Relaxed structures: amorphous Y0.6Al0.4O1.29N0.14 on GaN

The learned potential PET-MAD made the insulator by melting and quenching. DFT then relaxed each cell, the stacks only partly.

A periodic stack with two interfaces, and hydrogen caps where the channel is cut (Al18Ga120H18N127O66Y27), relaxed in r2SCAN:
376
Lattice="9.5674 5.5237 0 -9.5674 5.5237 0 0 0 46.055" pbc="T T T"
Ga -1.623 2.739 0.03
Ga -3.207 5.535 0.019
Ga -0.029 11.001 0.05
Ga 4.769 8.287 0.087
Ga -0.021 5.524 0.308
N -0.004 1.822 0.612
N -4.818 4.633 0.615
N 1.594 4.586 0.565
N 4.769 4.618 0.638
N -0.043 7.381 0.607
N 3.123 7.393 0.643
N 3.176 1.847 0.654
N -1.613 4.587 0.657
N 7.929 4.599 0.653
N -3.214 7.37 0.659
N 6.362 7.363 0.701
N 1.564 10.115 0.653
Ga 0.005 1.837 2.576
Ga -7.972 4.603 2.586
Ga -4.796 4.613 2.577
Ga -1.614 4.591 2.634
Ga 1.617 4.586 2.592
Ga 4.79 4.603 2.581
Ga 7.962 4.605 2.592
Ga -6.375 7.362 2.581
Ga -3.195 7.371 2.589
Ga -0.004 7.394 2.603
Ga 3.175 7.371 2.586
Ga 6.376 7.358 2.615
N 0 0 3.237
N -4.784 2.762 3.237
N -1.595 2.762 3.237
N 1.595 2.762 3.237
N 4.784 2.762 3.237
N -6.378 5.524 3.237
N -3.189 5.524 3.237
N 0 5.524 3.237
N 3.189 5.524 3.237
N 6.378 5.524 3.237
N -1.595 8.286 3.237
N 1.595 8.286 3.237
Ga 0 0 5.194
Ga -4.784 2.762 5.194
Ga -1.595 2.762 5.194
Ga 1.595 2.762 5.194
Ga 4.784 2.762 5.194
Ga -6.378 5.524 5.194
Ga -3.189 5.524 5.194
Ga 0 5.524 5.194
Ga 3.189 5.524 5.194
Ga 6.378 5.524 5.194
Ga -1.595 8.286 5.194
Ga 1.595 8.286 5.194
N -3.189 1.841 5.835
N 0 1.841 5.835
N 3.189 1.841 5.835
N -7.973 4.603 5.835
N -4.784 4.603 5.835
N -1.595 4.603 5.835
N 1.595 4.603 5.835
N 4.784 4.603 5.835
N 7.973 4.603 5.835
N -3.189 7.365 5.835
N 0 7.365 5.835
N 3.189 7.365 5.835
Ga -3.189 1.841 7.792
Ga 0 1.841 7.792
Ga 3.189 1.841 7.792
Ga -7.973 4.603 7.792
Ga -4.784 4.603 7.792
Ga -1.595 4.603 7.792
Ga 1.595 4.603 7.792
Ga 4.784 4.603 7.792
Ga 7.973 4.603 7.792
Ga -3.189 7.365 7.792
Ga 0 7.365 7.792
Ga 3.189 7.365 7.792
N 0 0 8.432
N -4.784 2.762 8.432
N -1.595 2.762 8.432
N 1.595 2.762 8.432
N 4.784 2.762 8.432
N -6.378 5.524 8.432
N -3.189 5.524 8.432
N 0 5.524 8.432
N 3.189 5.524 8.432
N 6.378 5.524 8.432
N -1.595 8.286 8.432
N 1.595 8.286 8.432
Ga 0 0 10.389
Ga -4.784 2.762 10.389
Ga -1.595 2.762 10.389
Ga 1.595 2.762 10.389
Ga 4.784 2.762 10.389
Ga -6.378 5.524 10.389
Ga -3.189 5.524 10.389
Ga 0 5.524 10.389
Ga 3.189 5.524 10.389
Ga 6.378 5.524 10.389
Ga -1.595 8.286 10.389
Ga 1.595 8.286 10.389
N -3.189 1.841 11.029
N 0 1.841 11.029
N 3.189 1.841 11.029
N -7.973 4.603 11.029
N -4.784 4.603 11.029
N -1.595 4.603 11.029
N 1.595 4.603 11.029
N 4.784 4.603 11.029
N 7.973 4.603 11.029
N -3.189 7.365 11.029
N 0 7.365 11.029
N 3.189 7.365 11.029
H -3.189 1.841 12.049
H 0 1.841 12.049
H 3.189 1.841 12.049
H -7.973 4.603 12.049
H -1.595 4.603 12.049
H 4.784 4.603 12.049
H -3.189 7.365 12.049
H 0 7.365 12.049
H 3.189 7.365 12.049
H -3.189 1.841 16.009
H 0 1.841 16.009
H 3.189 1.841 16.009
H -7.973 4.603 16.009
H -1.595 4.603 16.009
H 4.784 4.603 16.009
H -3.189 7.365 16.009
H 0 7.365 16.009
H 3.189 7.365 16.009
N -3.189 1.841 17.029
N 0 1.841 17.029
N 3.189 1.841 17.029
N -7.973 4.603 17.029
N -4.784 4.603 17.029
N -1.595 4.603 17.029
N 1.595 4.603 17.029
N 4.784 4.603 17.029
N 7.973 4.603 17.029
N -3.189 7.365 17.029
N 0 7.365 17.029
N 3.189 7.365 17.029
Ga 0 0 17.669
Ga -4.784 2.762 17.669
Ga -1.595 2.762 17.669
Ga 1.595 2.762 17.669
Ga 4.784 2.762 17.669
Ga -6.378 5.524 17.669
Ga -3.189 5.524 17.669
Ga 0 5.524 17.669
Ga 3.189 5.524 17.669
Ga 6.378 5.524 17.669
Ga -1.595 8.286 17.669
Ga 1.595 8.286 17.669
N 0 0 19.626
N -4.784 2.762 19.626
N -1.595 2.762 19.626
N 1.595 2.762 19.626
N 4.784 2.762 19.626
N -6.378 5.524 19.626
N -3.189 5.524 19.626
N 0 5.524 19.626
N 3.189 5.524 19.626
N 6.378 5.524 19.626
N -1.595 8.286 19.626
N 1.595 8.286 19.626
Ga -3.189 1.841 20.266
Ga 0 1.841 20.266
Ga 3.189 1.841 20.266
Ga -7.973 4.603 20.266
Ga -4.784 4.603 20.266
Ga -1.595 4.603 20.266
Ga 1.595 4.603 20.266
Ga 4.784 4.603 20.266
Ga 7.973 4.603 20.266
Ga -3.189 7.365 20.266
Ga 0 7.365 20.266
Ga 3.189 7.365 20.266
N -3.189 1.841 22.223
N 0 1.841 22.223
N 3.189 1.841 22.223
N -7.973 4.603 22.223
N -4.784 4.603 22.223
N -1.595 4.603 22.223
N 1.595 4.603 22.223
N 4.784 4.603 22.223
N 7.973 4.603 22.223
N -3.189 7.365 22.223
N 0 7.365 22.223
N 3.189 7.365 22.223
Ga 0 0 22.863
Ga -4.784 2.762 22.863
Ga -1.595 2.762 22.863
Ga 1.595 2.762 22.863
Ga 4.784 2.762 22.863
Ga -6.378 5.524 22.863
Ga -3.189 5.524 22.863
Ga 0 5.524 22.863
Ga 3.189 5.524 22.863
Ga 6.378 5.524 22.863
Ga -1.595 8.286 22.863
Ga 1.595 8.286 22.863
N 0 0 24.82
N -4.784 2.762 24.82
N -1.595 2.762 24.82
N 1.595 2.762 24.82
N 4.784 2.762 24.82
N -6.378 5.524 24.82
N -3.189 5.524 24.82
N 0 5.524 24.82
N 3.189 5.524 24.82
N 6.378 5.524 24.82
N -1.595 8.286 24.82
N 1.595 8.286 24.82
Ga -3.176 1.837 25.433
Ga -4.787 4.611 25.447
Ga 7.982 4.617 25.439
Ga 0.008 7.355 25.429
Ga 0.012 1.849 25.469
Ga 3.191 1.844 25.521
Ga -7.982 4.61 25.498
Ga -1.587 4.607 25.478
Ga 1.597 4.6 25.496
Ga 4.779 4.584 25.492
Ga -3.195 7.371 25.493
Ga 3.191 7.362 25.455
N 0.046 7.34 27.347
N -3.134 1.817 27.36
N 0.037 1.886 27.395
N -4.774 4.612 27.377
N -1.557 4.617 27.442
N 1.63 4.62 27.441
N 8.009 4.644 27.366
N 3.227 7.382 27.405
N 4.788 4.537 27.451
N -6.359 7.335 27.478
N -3.138 7.378 27.467
N 1.55 10.131 27.488
Ga -4.712 2.773 27.937
Ga -1.493 8.323 27.929
Ga -1.548 2.768 28.016
Ga -3.181 5.513 28.043
Ga 6.383 5.481 27.969
Ga 1.604 8.252 28.01
Ga -0.041 0.101 28.112
Ga -6.374 5.487 28.093
Ga 0.057 5.537 28.085
Ga 3.228 5.535 28.07
Ga 1.613 2.775 28.204
Ga -4.77 8.201 28.256
O 5.138 8.068 29.75
O -1.035 8.66 29.709
O 6.517 5.497 29.836
O -1.672 2.696 29.898
O -6.375 5.098 29.918
O -3.317 5.285 29.861
O 3.349 5.674 29.91
O -0.096 5.83 29.93
O 1.539 8.046 29.893
O -0.028 0.479 29.978
N 1.556 2.91 30.042
N -4.682 8.023 30.195
Al 6.544 7.18 30.371
Al -0.172 7.444 30.698
Y 3.457 7.591 30.949
Y -2.835 9.009 30.904
Y 1.238 10.06 30.917
Y 3.21 3.814 31.013
Al 0.459 1.922 31.055
Y -1.634 4.707 31.081
Y -4.834 5.85 31.224
O -1.76 6.99 31.628
O 6.229 7.149 32.061
O 0.346 8.388 32.203
O 1.308 0.788 32.285
O -0.299 3.124 32.265
O -6.694 4.022 32.512
O -3.104 4.598 32.809
O 3.346 6.578 32.817
O 6.281 3.72 33.034
O 3.12 3.643 33.199
Al -7.272 5.438 33.528
Y 5.371 5.817 33.55
Y -2.05 2.567 33.686
Y -1.326 7.599 33.692
Y 1.054 4.231 33.794
Y 2.002 7.873 33.898
O 0.413 6.251 34.015
N -5.725 6.306 34.084
O 7.504 6.039 34.369
Y -4.731 8.267 34.406
Y -4.03 4.907 34.799
O -3.935 2.612 34.957
O -2.894 6.815 35.015
O -0.707 3.598 35.075
N -8.123 4.926 35.123
O 4.423 5.147 35.41
O -0.584 8.433 35.757
O 1.777 3.725 35.915
Y 8.686 5.174 35.878
O 2.837 7.642 35.925
Y -7.091 6.764 36.025
O 4.154 2.816 36.581
Al 0.122 3.425 36.6
Al 3.282 4.404 36.551
Y 4.798 6.996 36.654
O 0.352 1.644 36.892
Y -1.308 6.536 36.927
Y 1.406 8.818 36.964
O -3.118 4.838 37.165
O 6.807 5.396 37.265
O -5.739 5.649 37.293
N -0.348 4.518 37.953
Al -4.114 6.022 37.951
O -2.985 7.344 38.078
N 3.494 5.272 38.16
O 0.137 10.274 38.198
Y 5.433 3.663 38.303
O 0.319 7.341 38.359
Al 0.338 0.915 38.525
O 5.76 7.504 38.728
Al 7.011 6.189 38.814
Y -2.196 3.694 38.931
Al -6.338 5.274 38.92
O 2.565 9.243 38.947
Y 1.392 5.439 39.157
O -7.55 6.647 39.211
N -1.086 1.612 39.35
O -4.694 5.517 39.597
O 6.258 4.994 39.867
O -5.172 8.002 39.89
Y 0.751 8.691 40.098
Al 2.692 2.433 40.262
Y 4.266 6.515 40.268
O 2.104 7.026 40.611
O 2.007 3.926 40.767
Al -1.032 1.99 41.122
O -1.798 3.614 41.126
Al -4.758 6.572 41.165
O -0.762 9.047 41.737
O -6.515 7.137 41.831
Y 6.728 4.262 41.862
O -3.456 7.525 41.928
O 7.367 6.467 41.976
O 4.77 7.747 42.01
O -8.086 4.728 42.118
O -4.758 5.056 42.136
O 4.68 5.154 42.076
O 0.171 1.598 42.345
Y -3.143 3.788 42.824
Y -6.322 3.7 42.888
Y 3.15 3.793 42.897
Al -7.806 6.476 42.996
Al 0.188 9.429 43.17
Al 4.864 6.483 43.377
Al -1.352 1.095 43.508
Al -3.232 7.317 43.653
O 1.814 2.552 44.147
O 1.324 8.443 44.136
O -6.784 5.513 44.209
O 3.429 5.65 44.215
O -2.994 5.657 44.245
O 6.425 5.81 44.184
O -4.684 8.235 44.21
O -1.837 8.321 44.168
O -0.294 10.868 44.222
O -1.662 2.669 44.257
O 4.792 8.182 44.327
Ga 1.597 2.7 45.954
Ga 4.751 2.773 46.05
Ga 6.356 5.538 46.028
Ga -6.436 5.556 45.994
Ga 3.203 5.574 46.03
Ga -1.66 8.309 45.998
Ga 1.55 8.307 45.965

A periodic stack with two interfaces, and hydrogen caps where the channel is cut (Al18Ga120H18N127O66Y27), relaxed in r2SCAN:
376
Lattice="9.5674 5.5237 0 -9.5674 5.5237 0 0 0 45.9776" pbc="T T T"
Ga -0.002 0.017 -0.003
Ga -4.773 8.279 0.001
Ga -6.378 5.501 0.134
Ga -1.622 8.222 0.124
Ga 1.582 2.728 0.159
N -1.605 4.602 0.645
N 4.795 4.608 0.573
N 3.178 7.348 0.575
N 6.381 7.336 0.604
N -1.606 10.105 0.63
N 1.572 10.104 0.637
N -0.04 1.842 0.659
N -4.78 4.571 0.663
N 1.559 4.584 0.666
N -3.229 7.325 0.661
N -0.003 7.335 0.664
N -6.36 7.36 0.695
Ga 4.793 4.61 2.548
Ga -0.016 1.84 2.604
Ga -4.776 4.596 2.602
Ga -1.594 4.602 2.584
Ga 1.589 4.61 2.604
Ga 7.964 4.609 2.575
Ga -6.369 7.368 2.63
Ga -3.2 7.356 2.607
Ga 0.006 7.36 2.603
Ga 3.189 7.365 2.555
Ga 6.38 7.355 2.561
Ga 1.583 10.119 2.591
N 0 0 3.237
N -4.784 2.762 3.237
N -1.595 2.762 3.237
N 1.595 2.762 3.237
N 4.784 2.762 3.237
N -6.378 5.524 3.237
N -3.189 5.524 3.237
N 0 5.524 3.237
N 3.189 5.524 3.237
N 6.378 5.524 3.237
N -1.595 8.286 3.237
N 1.595 8.286 3.237
Ga 0 0 5.194
Ga -4.784 2.762 5.194
Ga -1.595 2.762 5.194
Ga 1.595 2.762 5.194
Ga 4.784 2.762 5.194
Ga -6.378 5.524 5.194
Ga -3.189 5.524 5.194
Ga 0 5.524 5.194
Ga 3.189 5.524 5.194
Ga 6.378 5.524 5.194
Ga -1.595 8.286 5.194
Ga 1.595 8.286 5.194
N -3.189 1.841 5.835
N 0 1.841 5.835
N 3.189 1.841 5.835
N -7.973 4.603 5.835
N -4.784 4.603 5.835
N -1.595 4.603 5.835
N 1.595 4.603 5.835
N 4.784 4.603 5.835
N 7.973 4.603 5.835
N -3.189 7.365 5.835
N 0 7.365 5.835
N 3.189 7.365 5.835
Ga -3.189 1.841 7.791
Ga 0 1.841 7.791
Ga 3.189 1.841 7.791
Ga -7.973 4.603 7.791
Ga -4.784 4.603 7.791
Ga -1.595 4.603 7.791
Ga 1.595 4.603 7.791
Ga 4.784 4.603 7.791
Ga 7.973 4.603 7.791
Ga -3.189 7.365 7.791
Ga 0 7.365 7.791
Ga 3.189 7.365 7.791
N 0 0 8.432
N -4.784 2.762 8.432
N -1.595 2.762 8.432
N 1.595 2.762 8.432
N 4.784 2.762 8.432
N -6.378 5.524 8.432
N -3.189 5.524 8.432
N 0 5.524 8.432
N 3.189 5.524 8.432
N 6.378 5.524 8.432
N -1.595 8.286 8.432
N 1.595 8.286 8.432
Ga 0 0 10.389
Ga -4.784 2.762 10.389
Ga -1.595 2.762 10.389
Ga 1.595 2.762 10.389
Ga 4.784 2.762 10.389
Ga -6.378 5.524 10.389
Ga -3.189 5.524 10.389
Ga 0 5.524 10.389
Ga 3.189 5.524 10.389
Ga 6.378 5.524 10.389
Ga -1.595 8.286 10.389
Ga 1.595 8.286 10.389
N -3.189 1.841 11.029
N 0 1.841 11.029
N 3.189 1.841 11.029
N -7.973 4.603 11.029
N -4.784 4.603 11.029
N -1.595 4.603 11.029
N 1.595 4.603 11.029
N 4.784 4.603 11.029
N 7.973 4.603 11.029
N -3.189 7.365 11.029
N 0 7.365 11.029
N 3.189 7.365 11.029
H -3.189 1.841 12.049
H 0 1.841 12.049
H 3.189 1.841 12.049
H -7.973 4.603 12.049
H -1.595 4.603 12.049
H 4.784 4.603 12.049
H -3.189 7.365 12.049
H 0 7.365 12.049
H 3.189 7.365 12.049
H -3.189 1.841 16.009
H 0 1.841 16.009
H 3.189 1.841 16.009
H -7.973 4.603 16.009
H -1.595 4.603 16.009
H 4.784 4.603 16.009
H -3.189 7.365 16.009
H 0 7.365 16.009
H 3.189 7.365 16.009
N -3.189 1.841 17.029
N 0 1.841 17.029
N 3.189 1.841 17.029
N -7.973 4.603 17.029
N -4.784 4.603 17.029
N -1.595 4.603 17.029
N 1.595 4.603 17.029
N 4.784 4.603 17.029
N 7.973 4.603 17.029
N -3.189 7.365 17.029
N 0 7.365 17.029
N 3.189 7.365 17.029
Ga 0 0 17.669
Ga -4.784 2.762 17.669
Ga -1.595 2.762 17.669
Ga 1.595 2.762 17.669
Ga 4.784 2.762 17.669
Ga -6.378 5.524 17.669
Ga -3.189 5.524 17.669
Ga 0 5.524 17.669
Ga 3.189 5.524 17.669
Ga 6.378 5.524 17.669
Ga -1.595 8.286 17.669
Ga 1.595 8.286 17.669
N 0 0 19.626
N -4.784 2.762 19.626
N -1.595 2.762 19.626
N 1.595 2.762 19.626
N 4.784 2.762 19.626
N -6.378 5.524 19.626
N -3.189 5.524 19.626
N 0 5.524 19.626
N 3.189 5.524 19.626
N 6.378 5.524 19.626
N -1.595 8.286 19.626
N 1.595 8.286 19.626
Ga -3.189 1.841 20.266
Ga 0 1.841 20.266
Ga 3.189 1.841 20.266
Ga -7.973 4.603 20.266
Ga -4.784 4.603 20.266
Ga -1.595 4.603 20.266
Ga 1.595 4.603 20.266
Ga 4.784 4.603 20.266
Ga 7.973 4.603 20.266
Ga -3.189 7.365 20.266
Ga 0 7.365 20.266
Ga 3.189 7.365 20.266
N -3.189 1.841 22.223
N 0 1.841 22.223
N 3.189 1.841 22.223
N -7.973 4.603 22.223
N -4.784 4.603 22.223
N -1.595 4.603 22.223
N 1.595 4.603 22.223
N 4.784 4.603 22.223
N 7.973 4.603 22.223
N -3.189 7.365 22.223
N 0 7.365 22.223
N 3.189 7.365 22.223
Ga 0 0 22.863
Ga -4.784 2.762 22.863
Ga -1.595 2.762 22.863
Ga 1.595 2.762 22.863
Ga 4.784 2.762 22.863
Ga -6.378 5.524 22.863
Ga -3.189 5.524 22.863
Ga 0 5.524 22.863
Ga 3.189 5.524 22.863
Ga 6.378 5.524 22.863
Ga -1.595 8.286 22.863
Ga 1.595 8.286 22.863
N 0 0 24.82
N -4.784 2.762 24.82
N -1.595 2.762 24.82
N 1.595 2.762 24.82
N 4.784 2.762 24.82
N -6.378 5.524 24.82
N -3.189 5.524 24.82
N 0 5.524 24.82
N 3.189 5.524 24.82
N 6.378 5.524 24.82
N -1.595 8.286 24.82
N 1.595 8.286 24.82
Ga 1.583 4.602 25.45
Ga 4.789 4.604 25.421
Ga -0.005 1.836 25.503
Ga 3.191 1.843 25.454
Ga -7.982 4.615 25.496
Ga -4.787 4.602 25.459
Ga -1.583 4.599 25.456
Ga -3.184 7.371 25.467
Ga 0.012 7.371 25.488
Ga 3.194 7.38 25.453
Ga 6.372 7.367 25.461
Ga -1.584 10.131 25.498
N 4.788 4.616 27.338
N 3.214 1.865 27.392
N -4.771 4.617 27.409
N -1.561 4.615 27.412
N 1.569 4.628 27.389
N -7.977 4.658 27.449
N -3.164 7.374 27.447
N 3.223 7.408 27.395
N 6.359 7.366 27.397
N -0.014 1.864 27.46
N 7.985 4.61 27.467
N 0.056 7.398 27.462
Ga 3.183 5.551 27.906
Ga 4.788 2.805 28
Ga -3.166 5.508 27.961
Ga 6.365 5.525 28.007
Ga -6.367 5.566 28.038
Ga -4.765 2.772 28.098
Ga -1.624 2.77 28.07
Ga 1.611 2.782 28.052
Ga 0.017 5.548 28.074
Ga -1.562 8.303 28.096
Ga 1.678 8.34 28.087
Ga -0.006 0.048 28.259
O 3.239 5.445 29.713
O -2.115 2.77 29.849
O 1.773 2.847 29.842
O 4.884 3.019 29.861
O -4.782 3.12 29.944
O -2.949 5.447 29.891
O 6.121 5.459 29.864
O -6.197 5.624 29.909
O 2.003 8.556 29.92
O -0.087 5.6 30.012
O -1.395 8.022 29.958
N -0.108 0.088 30.146
Al 4.652 4.694 30.413
Al -1.557 6.381 30.589
Al -3.297 3.807 30.818
Al -6.186 3.977 30.788
Y 1.652 4.697 31.109
Y 7.563 6.52 31.125
Y -4.572 6.709 31.079
Y 0.276 9.198 31.09
Y 1.614 1.238 31.35
O -4.663 4.571 31.938
O -7.413 4.558 32.059
O 4 4.902 32.067
O 0.868 3.052 32.22
O -2.044 3.692 32.178
O -2.379 6.618 32.178
O -5.998 7.441 32.382
O 5.981 6.751 32.682
Al -0.657 2.877 32.949
Al 4.334 6.419 33.059
O 3.267 7.793 33.116
O -0.365 8.277 33.057
N -0.869 1.056 33.177
O 1.378 5.442 33.228
Al -2.024 7.884 33.423
O -3.093 9.249 33.523
Y 4.279 3.447 33.813
Y -6.128 4.636 33.914
Y -2.462 4.805 34.007
Y 1.368 7.444 34.064
Y 6.943 5.819 34.483
O 4.522 5.553 34.638
N -0.471 3.477 34.703
Al 1.082 4.511 34.706
O -7.898 6.305 34.677
Al -0.006 1.37 34.803
O -2.379 6.873 34.849
O -5.23 6.877 34.893
O -4.208 4.244 34.996
O 2.417 3.442 35.464
O 2.162 9.006 35.534
Al 2.788 1.68 35.691
O 1.277 5.947 35.821
Al -3.794 7.061 35.922
N 8.751 5.99 36.179
O 5.425 3.205 36.468
O 6.015 7.067 36.574
Y 4.728 5.298 36.878
Y -8.497 5.067 37.041
Y -4.139 3.847 37.171
O -6.905 6.401 37.172
Y 2.265 7.569 37.189
O -3.69 6.144 37.409
Y 1.354 4.089 37.735
Y -1.869 1.277 38.023
O 2.964 5.704 38.157
O 0.64 8.439 38.219
O 3.855 8.531 38.35
O 6.118 4.91 38.499
O -0.266 2.771 38.606
Y -3.766 8.077 38.651
O 0.003 5.473 38.817
O -2.904 3.327 38.898
Al -0.275 7.134 39.142
O -9.004 5.819 39.196
O -1.744 8.055 39.226
N 2.438 2.92 39.261
Al 0.925 1.978 39.707
Y -0.435 9.681 40.145
Y -1.325 4.147 40.2
Al 5.974 5.082 40.249
Y 2.615 6.374 40.332
Y -4.534 3.013 40.455
O 7.592 5.786 40.495
O 0.573 7.34 40.692
Al 3.404 3.097 40.758
N 5.272 3.423 40.852
O 4.845 6.282 40.87
O 0.157 2.643 41.304
O 3.045 8.261 41.259
O 2.66 4.584 41.567
O -1.803 5.972 41.559
O -2.667 3.006 41.735
O -6.311 7.299 41.934
O -4.548 4.683 41.998
O -0.772 9.431 42.182
Y -3.723 6.673 42.38
Y -1.416 1.386 42.543
Y -0.232 7.305 42.785
Y 4.67 4.777 42.927
Y 1.131 4.092 43.046
Y -6.446 3.764 43.099
Al -3.248 3.807 43.286
Al -6.45 7.244 43.649
Al -1.491 9.865 43.719
N 6.577 5.396 43.864
O -4.655 2.933 44.093
O -1.751 2.954 44.093
O 2.97 5.183 44.136
O -3.179 5.409 44.124
O 0.043 5.551 44.112
O -4.933 8.126 44.079
O 1.463 8.248 44.072
O 9.305 5.567 44.157
O -1.698 8.197 44.245
O 1.682 2.494 44.28
O -6.397 5.633 44.26
Ga 6.402 5.53 45.791
Ga -1.616 2.776 45.937
Ga 3.139 5.484 45.937
Ga 1.549 8.255 45.916
Ga -3.198 5.501 45.962
Ga -0.025 5.513 45.963
Ga 4.802 8.26 45.956
